Relaxed structures from a DFT study of the reaction Si2H6(g) → Si2H5* + H* (dissociative adsorption) at the two atoms of one dimer (bare Si and bare Si) on clean Si0.75Ge0.25(001)-2×1, strained to the lattice of Si (−1.0%)

They can include metastable forms and reference structures, such as a clean host or a free molecule. Learned potentials proposed many of the starting structures, and made any amorphous part.

A slab (Ge27H32Si85), relaxed in r2SCAN+rVV10 with the first 64 atoms held:
144
Lattice="15.3748 0 0 0 15.3748 0 0 0 27.5" pbc="T T F"
H 1.922 0.796 6.033
H 5.766 0.796 6.033
H 9.609 0.796 6.033
H 13.453 0.758 6
H 1.922 3.047 6.033
H 5.766 3.047 6.033
H 9.609 3.047 6.033
H 13.453 3.085 6
H 1.922 4.64 6.033
H 5.766 4.64 6.033
H 9.609 4.602 6
H 13.453 4.602 6
H 1.922 6.891 6.033
H 5.766 6.891 6.033
H 9.609 6.929 6
H 13.453 6.929 6
H 1.922 8.446 6
H 5.766 8.483 6.033
H 9.609 8.483 6.033
H 13.453 8.483 6.033
H 5.766 10.735 6.033
H 9.609 10.735 6.033
H 13.453 10.735 6.033
H 1.922 10.773 6
H 1.922 12.327 6.033
H 5.766 12.327 6.033
H 9.609 12.327 6.033
H 13.453 12.327 6.033
H 1.922 14.579 6.033
H 5.766 14.579 6.033
H 9.609 14.579 6.033
H 13.453 14.579 6.033
Si 1.922 1.922 7.009
Si 5.766 1.922 7.009
Si 9.609 1.922 7.009
Ge 13.453 1.922 7.009
Si 1.922 5.766 7.009
Si 5.766 5.766 7.009
Ge 9.609 5.766 7.009
Ge 13.453 5.766 7.009
Ge 1.922 9.609 7.009
Si 5.766 9.609 7.009
Si 9.609 9.609 7.009
Si 13.453 9.609 7.009
Si 1.922 13.453 7.009
Si 5.766 13.453 7.009
Si 9.609 13.453 7.009
Si 13.453 13.453 7.009
Si 0 1.922 8.391
Ge 3.844 1.922 8.391
Si 7.687 1.922 8.391
Si 11.531 1.922 8.391
Ge 0 5.766 8.391
Si 3.844 5.766 8.391
Si 7.687 5.766 8.391
Si 11.531 5.766 8.391
Si 0 9.609 8.391
Si 3.844 9.609 8.391
Si 7.687 9.609 8.391
Si 11.531 9.609 8.391
Ge 0 13.453 8.391
Ge 3.844 13.453 8.391
Si 7.687 13.453 8.391
Si 11.531 13.453 8.391
Si 7.601 3.847 9.737
Si 11.559 3.843 9.739
Si 7.65 11.529 9.739
Si 11.534 11.529 9.737
Si 7.674 0.002 9.76
Ge 11.586 0 9.795
Si 15.359 0.025 9.774
Si 15.32 3.817 9.776
Si 3.841 3.867 9.771
Si 0.025 7.714 9.764
Si 3.898 7.691 9.751
Ge 7.674 7.684 9.798
Ge 11.581 7.686 9.784
Si 3.84 11.509 9.765
Si 15.345 11.506 9.766
Ge 3.908 15.371 9.841
Ge 9.571 3.839 11.043
Si 1.967 7.697 11.047
Si 9.588 11.523 11.019
Si 1.909 0.009 11.08
Si 9.6 -0.001 11.078
Si 1.887 3.839 11.054
Si 9.643 7.679 11.123
Si 1.901 11.531 11.056
Si 13.421 3.81 11.205
Si 5.725 3.851 11.193
Si 5.756 7.692 11.226
Ge 13.429 11.528 11.231
Ge 5.745 11.553 11.23
Si 13.509 0.007 11.251
Ge 13.532 7.712 11.267
Si 5.84 15.355 11.262
Si 1.907 1.925 12.399
Si 9.592 1.907 12.425
Si 1.911 5.768 12.375
Si 9.624 5.757 12.444
Si 1.925 9.613 12.396
Si 9.628 9.63 12.396
Si 9.588 13.431 12.36
Si 1.922 13.46 12.392
Si 13.41 1.92 12.635
Si 13.499 13.473 12.647
Ge 5.73 1.937 12.655
Ge 13.474 5.717 12.691
Ge 5.733 5.766 12.66
Ge 5.779 9.587 12.707
Si 13.466 9.628 12.718
Si 5.787 13.473 12.691
Si 3.694 1.827 13.944
Si 11.42 1.832 13.92
Si 3.693 5.873 13.939
Si 11.439 9.501 13.946
Si 0.118 9.729 13.948
Si 0.11 13.332 13.931
Si 7.816 13.332 13.927
Si 3.746 13.595 13.909
Ge 11.454 13.554 13.923
Ge 0.046 2.024 13.965
Ge 7.763 2.048 14.033
Si 0.147 5.65 13.958
Ge 7.785 5.679 14.029
Si 11.438 5.855 13.971
Si 3.715 9.461 13.955
Si 7.846 9.745 13.961
Si 10.579 3.845 14.736
Si 2.82 3.851 14.674
Si 0.997 7.694 14.678
Si 8.731 7.732 14.705
Ge 2.874 11.539 14.738
Si 10.532 11.509 14.696
Si 0.98 15.348 14.698
Si 8.697 15.361 14.671
Si 10.913 0.028 15.408
Si 3.207 7.669 15.418
Si 10.952 7.692 15.409
Si 0.574 11.538 15.433
Si 8.312 11.551 15.437
Ge 3.267 0.004 15.535
Si 0.622 3.868 15.459
Ge 8.318 3.856 15.687

A slab (Ge27H38Si87), relaxed in r2SCAN+rVV10 with the first 64 atoms held:
152
Lattice="15.3748 0 0 0 15.3748 0 0 0 27.5" pbc="T T F"
H 1.922 0.796 6.033
H 5.766 0.796 6.033
H 9.609 0.796 6.033
H 13.453 0.758 6
H 1.922 3.047 6.033
H 5.766 3.047 6.033
H 9.609 3.047 6.033
H 13.453 3.085 6
H 1.922 4.64 6.033
H 5.766 4.64 6.033
H 9.609 4.602 6
H 13.453 4.602 6
H 1.922 6.891 6.033
H 5.766 6.891 6.033
H 9.609 6.929 6
H 13.453 6.929 6
H 1.922 8.446 6
H 5.766 8.483 6.033
H 9.609 8.483 6.033
H 13.453 8.483 6.033
H 5.766 10.735 6.033
H 9.609 10.735 6.033
H 13.453 10.735 6.033
H 1.922 10.773 6
H 1.922 12.327 6.033
H 5.766 12.327 6.033
H 9.609 12.327 6.033
H 13.453 12.327 6.033
H 1.922 14.579 6.033
H 5.766 14.579 6.033
H 9.609 14.579 6.033
H 13.453 14.579 6.033
Si 1.922 1.922 7.009
Si 5.766 1.922 7.009
Si 9.609 1.922 7.009
Ge 13.453 1.922 7.009
Si 1.922 5.766 7.009
Si 5.766 5.766 7.009
Ge 9.609 5.766 7.009
Ge 13.453 5.766 7.009
Ge 1.922 9.609 7.009
Si 5.766 9.609 7.009
Si 9.609 9.609 7.009
Si 13.453 9.609 7.009
Si 1.922 13.453 7.009
Si 5.766 13.453 7.009
Si 9.609 13.453 7.009
Si 13.453 13.453 7.009
Si 0 1.922 8.391
Ge 3.844 1.922 8.391
Si 7.687 1.922 8.391
Si 11.531 1.922 8.391
Ge 0 5.766 8.391
Si 3.844 5.766 8.391
Si 7.687 5.766 8.391
Si 11.531 5.766 8.391
Si 0 9.609 8.391
Si 3.844 9.609 8.391
Si 7.687 9.609 8.391
Si 11.531 9.609 8.391
Ge 0 13.453 8.391
Ge 3.844 13.453 8.391
Si 7.687 13.453 8.391
Si 11.531 13.453 8.391
Si 7.601 3.847 9.738
Si 11.559 3.843 9.739
Si 7.651 11.529 9.739
Si 11.535 11.529 9.734
Si 7.672 0.002 9.761
Ge 11.587 0.001 9.793
Si 15.361 0.026 9.774
Si 15.323 3.817 9.777
Si 3.841 3.867 9.772
Si 0.024 7.712 9.762
Si 3.895 7.692 9.753
Ge 7.671 7.684 9.8
Ge 11.578 7.686 9.784
Si 3.841 11.509 9.763
Si 15.346 11.506 9.763
Ge 3.905 15.371 9.843
Ge 9.571 3.84 11.044
Si 1.961 7.694 11.049
Si 9.591 11.52 11.017
Si 1.907 0.005 11.086
Si 9.601 0 11.077
Si 1.89 3.837 11.058
Si 9.64 7.681 11.125
Si 1.901 11.529 11.052
Si 13.511 0.009 11.246
Si 13.422 3.81 11.205
Si 5.725 3.852 11.196
Si 5.753 7.695 11.23
Ge 13.429 11.528 11.226
Ge 5.747 11.554 11.229
Ge 13.532 7.711 11.262
Si 5.839 15.355 11.264
Si 1.908 1.923 12.403
Si 9.592 1.906 12.426
Si 1.911 5.767 12.38
Si 9.623 5.758 12.445
Si 1.92 9.611 12.389
Si 9.629 9.632 12.4
Si 9.599 13.429 12.354
Si 1.925 13.454 12.393
Si 13.413 1.92 12.633
Si 13.511 13.475 12.636
Ge 5.728 1.937 12.658
Ge 13.477 5.718 12.69
Ge 5.73 5.767 12.663
Ge 5.772 9.593 12.711
Si 13.473 9.626 12.708
Si 5.785 13.471 12.693
Si 3.693 1.831 13.949
Si 11.422 1.831 13.92
Si 3.692 5.881 13.947
Si 3.694 9.481 13.934
Si 11.45 9.497 13.94
Si 0.119 9.742 13.944
Si 0.112 13.319 13.93
Si 7.825 13.332 13.913
Si 3.738 13.588 13.902
Ge 11.469 13.56 13.914
Ge 0.046 2.023 13.967
Ge 7.762 2.046 14.034
Si 0.147 5.655 13.961
Ge 7.783 5.677 14.031
Si 11.44 5.856 13.968
Si 7.843 9.741 13.963
Si 10.582 3.844 14.733
Si 2.82 3.857 14.679
Si 0.992 7.707 14.672
Si 8.729 7.729 14.708
Si 10.566 11.512 14.686
Si 0.971 15.339 14.689
Si 8.699 15.358 14.669
Ge 2.899 11.546 14.841
Si 10.916 0.026 15.406
Si 3.203 7.692 15.405
Si 10.952 7.692 15.404
Si 8.344 11.555 15.414
Si 0.621 3.87 15.458
Si 0.525 11.537 15.474
Ge 3.255 15.37 15.52
Ge 8.324 3.853 15.687
H 6.282 14.059 16.533
H 5.586 10.345 16.557
H 3.584 11.685 16.647
Si 4.877 11.331 17.403
Si 5.991 13.351 17.806
H 7.248 13.069 18.539
H 4.385 10.681 18.644
H 5.099 14.19 18.645

A slab (Ge27H38Si87), relaxed in r2SCAN+rVV10 with the first 64 atoms held:
152
Lattice="15.3748 0 0 0 15.3748 0 0 0 27.5" pbc="T T F"
H 1.922 0.796 6.033
H 5.766 0.796 6.033
H 9.609 0.796 6.033
H 13.453 0.758 6
H 1.922 3.047 6.033
H 5.766 3.047 6.033
H 9.609 3.047 6.033
H 13.453 3.085 6
H 1.922 4.64 6.033
H 5.766 4.64 6.033
H 9.609 4.602 6
H 13.453 4.602 6
H 1.922 6.891 6.033
H 5.766 6.891 6.033
H 9.609 6.929 6
H 13.453 6.929 6
H 1.922 8.446 6
H 5.766 8.483 6.033
H 9.609 8.483 6.033
H 13.453 8.483 6.033
H 5.766 10.735 6.033
H 9.609 10.735 6.033
H 13.453 10.735 6.033
H 1.922 10.773 6
H 1.922 12.327 6.033
H 5.766 12.327 6.033
H 9.609 12.327 6.033
H 13.453 12.327 6.033
H 1.922 14.579 6.033
H 5.766 14.579 6.033
H 9.609 14.579 6.033
H 13.453 14.579 6.033
Si 1.922 1.922 7.009
Si 5.766 1.922 7.009
Si 9.609 1.922 7.009
Ge 13.453 1.922 7.009
Si 1.922 5.766 7.009
Si 5.766 5.766 7.009
Ge 9.609 5.766 7.009
Ge 13.453 5.766 7.009
Ge 1.922 9.609 7.009
Si 5.766 9.609 7.009
Si 9.609 9.609 7.009
Si 13.453 9.609 7.009
Si 1.922 13.453 7.009
Si 5.766 13.453 7.009
Si 9.609 13.453 7.009
Si 13.453 13.453 7.009
Si 0 1.922 8.391
Ge 3.844 1.922 8.391
Si 7.687 1.922 8.391
Si 11.531 1.922 8.391
Ge 0 5.766 8.391
Si 3.844 5.766 8.391
Si 7.687 5.766 8.391
Si 11.531 5.766 8.391
Si 0 9.609 8.391
Si 3.844 9.609 8.391
Si 7.687 9.609 8.391
Si 11.531 9.609 8.391
Ge 0 13.453 8.391
Ge 3.844 13.453 8.391
Si 7.687 13.453 8.391
Si 11.531 13.453 8.391
Si 7.604 3.848 9.739
Si 11.557 3.842 9.738
Si 3.898 7.691 9.749
Si 7.655 11.528 9.742
Si 11.535 11.531 9.736
Si 7.674 0.001 9.76
Ge 11.584 0 9.796
Si 15.358 0.025 9.775
Si 15.318 3.817 9.776
Si 3.841 3.868 9.773
Si 0.023 7.715 9.763
Ge 7.675 7.684 9.796
Ge 11.582 7.686 9.781
Si 3.843 11.508 9.766
Si 15.345 11.506 9.767
Ge 3.908 15.372 9.841
Ge 9.574 3.839 11.048
Si 1.965 7.698 11.042
Si 9.595 11.522 11.023
Si 1.909 0.01 11.08
Si 9.597 -0.001 11.081
Si 1.885 3.838 11.055
Si 9.644 7.677 11.116
Si 1.903 11.531 11.057
Si 13.418 3.81 11.204
Si 5.727 3.853 11.196
Si 5.755 7.69 11.223
Ge 13.428 11.529 11.23
Ge 5.749 11.552 11.232
Si 13.508 0.006 11.252
Ge 13.531 7.714 11.265
Si 5.841 15.356 11.262
Si 1.906 1.925 12.403
Si 9.591 1.906 12.428
Si 1.904 5.771 12.37
Si 9.625 5.759 12.439
Si 1.925 9.61 12.396
Si 9.635 9.627 12.386
Si 9.587 13.431 12.365
Si 1.921 13.46 12.392
Si 13.406 1.92 12.634
Si 13.496 13.473 12.648
Ge 5.731 1.937 12.656
Ge 13.456 5.718 12.686
Ge 5.736 5.77 12.662
Ge 5.785 9.582 12.707
Si 13.452 9.629 12.715
Si 5.788 13.473 12.691
Si 3.696 1.828 13.945
Si 11.417 1.832 13.923
Si 0.132 5.649 13.946
Si 3.688 5.873 13.927
Si 0.108 9.734 13.939
Si 7.87 9.726 13.932
Si 0.109 13.336 13.929
Si 7.813 13.331 13.933
Ge 11.452 13.549 13.928
Si 3.747 13.598 13.908
Ge 0.042 2.024 13.967
Ge 7.762 2.048 14.036
Ge 7.806 5.696 14.006
Si 11.427 5.875 13.975
Si 3.718 9.462 13.954
Si 11.431 9.479 13.95
Si 2.824 3.852 14.671
Si 10.58 3.855 14.72
Si 0.969 7.695 14.664
Ge 2.875 11.54 14.734
Si 10.532 11.495 14.685
Si 0.978 15.351 14.701
Si 8.694 15.359 14.68
Si 8.675 7.74 14.867
Si 10.911 0.028 15.408
Si 3.18 7.666 15.401
Si 0.577 11.538 15.427
Si 8.311 11.53 15.415
Ge 3.266 0.005 15.536
Si 0.625 3.874 15.451
Si 10.988 7.691 15.468
Ge 8.327 3.872 15.662
H 5.971 8.925 16.31
H 5.342 5.236 16.538
H 8.048 7.715 16.566
Si 6.689 8.042 17.254
Si 5.667 5.998 17.768
H 4.435 6.296 18.538
H 7.117 8.803 18.454
H 6.611 5.224 18.612

A slab (Ge27H38Si87), relaxed in r2SCAN+rVV10 with the first 64 atoms held:
152
Lattice="15.3748 0 0 0 15.3748 0 0 0 27.5" pbc="T T F"
H 1.922 0.796 6.033
H 5.766 0.796 6.033
H 9.609 0.796 6.033
H 13.453 0.758 6
H 1.922 3.047 6.033
H 5.766 3.047 6.033
H 9.609 3.047 6.033
H 13.453 3.085 6
H 1.922 4.64 6.033
H 5.766 4.64 6.033
H 9.609 4.602 6
H 13.453 4.602 6
H 1.922 6.891 6.033
H 5.766 6.891 6.033
H 9.609 6.929 6
H 13.453 6.929 6
H 1.922 8.446 6
H 5.766 8.483 6.033
H 9.609 8.483 6.033
H 13.453 8.483 6.033
H 5.766 10.735 6.033
H 9.609 10.735 6.033
H 13.453 10.735 6.033
H 1.922 10.773 6
H 1.922 12.327 6.033
H 5.766 12.327 6.033
H 9.609 12.327 6.033
H 13.453 12.327 6.033
H 1.922 14.579 6.033
H 5.766 14.579 6.033
H 9.609 14.579 6.033
H 13.453 14.579 6.033
Si 1.922 1.922 7.009
Si 5.766 1.922 7.009
Si 9.609 1.922 7.009
Ge 13.453 1.922 7.009
Si 1.922 5.766 7.009
Si 5.766 5.766 7.009
Ge 9.609 5.766 7.009
Ge 13.453 5.766 7.009
Ge 1.922 9.609 7.009
Si 5.766 9.609 7.009
Si 9.609 9.609 7.009
Si 13.453 9.609 7.009
Si 1.922 13.453 7.009
Si 5.766 13.453 7.009
Si 9.609 13.453 7.009
Si 13.453 13.453 7.009
Si 0 1.922 8.391
Ge 3.844 1.922 8.391
Si 7.687 1.922 8.391
Si 11.531 1.922 8.391
Ge 0 5.766 8.391
Si 3.844 5.766 8.391
Si 7.687 5.766 8.391
Si 11.531 5.766 8.391
Si 0 9.609 8.391
Si 3.844 9.609 8.391
Si 7.687 9.609 8.391
Si 11.531 9.609 8.391
Ge 0 13.453 8.391
Ge 3.844 13.453 8.391
Si 7.687 13.453 8.391
Si 11.531 13.453 8.391
Si 7.602 3.847 9.736
Si 11.561 3.843 9.738
Si 7.651 11.529 9.738
Si 11.534 11.53 9.738
Si 7.674 0.002 9.76
Ge 11.587 0 9.796
Si 15.359 0.026 9.775
Si 15.322 3.817 9.776
Si 3.841 3.867 9.771
Si 0.022 7.713 9.763
Si 3.894 7.692 9.753
Ge 7.673 7.684 9.798
Ge 11.58 7.687 9.785
Si 3.84 11.508 9.764
Si 15.344 11.506 9.764
Ge 3.905 15.371 9.842
Ge 9.572 3.841 11.042
Si 1.959 7.695 11.048
Si 9.588 11.523 11.019
Si 1.907 0.006 11.084
Si 9.601 0 11.079
Si 1.889 3.836 11.057
Si 9.641 7.682 11.124
Si 1.9 11.527 11.053
Si 13.423 3.81 11.206
Si 5.727 3.85 11.191
Si 5.754 7.693 11.225
Ge 13.429 11.529 11.231
Ge 5.747 11.554 11.226
Si 13.51 0.006 11.252
Ge 13.531 7.715 11.268
Si 5.84 15.356 11.26
Si 1.908 1.922 12.403
Si 9.593 1.909 12.423
Si 1.911 5.766 12.376
Si 9.625 5.758 12.443
Si 1.918 9.608 12.391
Si 9.626 9.632 12.4
Si 9.59 13.431 12.362
Si 1.922 13.454 12.389
Si 13.414 1.921 12.636
Si 13.509 13.473 12.646
Ge 5.731 1.937 12.654
Ge 13.476 5.718 12.69
Ge 5.737 5.766 12.655
Ge 5.777 9.591 12.705
Si 13.472 9.631 12.719
Si 5.788 13.472 12.686
Si 3.697 1.827 13.945
Si 11.421 1.833 13.919
Si 3.699 5.873 13.933
Si 3.7 9.475 13.925
Si 11.442 9.503 13.945
Si 0.118 13.323 13.935
Si 7.814 13.333 13.926
Si 3.741 13.596 13.887
Ge 11.461 13.553 13.922
Ge 0.049 2.023 13.972
Ge 7.763 2.049 14.029
Si 0.148 5.656 13.96
Ge 7.785 5.678 14.027
Si 11.439 5.856 13.969
Si 0.122 9.747 13.957
Si 7.841 9.746 13.964
Si 10.576 3.845 14.731
Si 2.828 3.852 14.671
Si 0.993 7.706 14.671
Si 8.727 7.732 14.705
Si 10.537 11.511 14.697
Si 0.984 15.342 14.693
Si 8.696 15.36 14.669
Ge 2.925 11.549 14.829
Si 10.911 0.028 15.403
Si 3.21 7.678 15.394
Si 10.949 7.693 15.404
Si 8.313 11.553 15.436
Si 0.632 3.873 15.457
Si 0.558 11.546 15.478
Ge 3.271 15.367 15.52
Ge 8.317 3.855 15.685
H 3.809 11.739 16.542
H 5.433 9.973 16.776
Si 4.489 10.802 17.559
H 1.635 9.411 17.824
H 5.235 11.757 18.416
Si 2.801 9.648 18.704
H 3.351 8.365 19.203
H 2.388 10.496 19.852
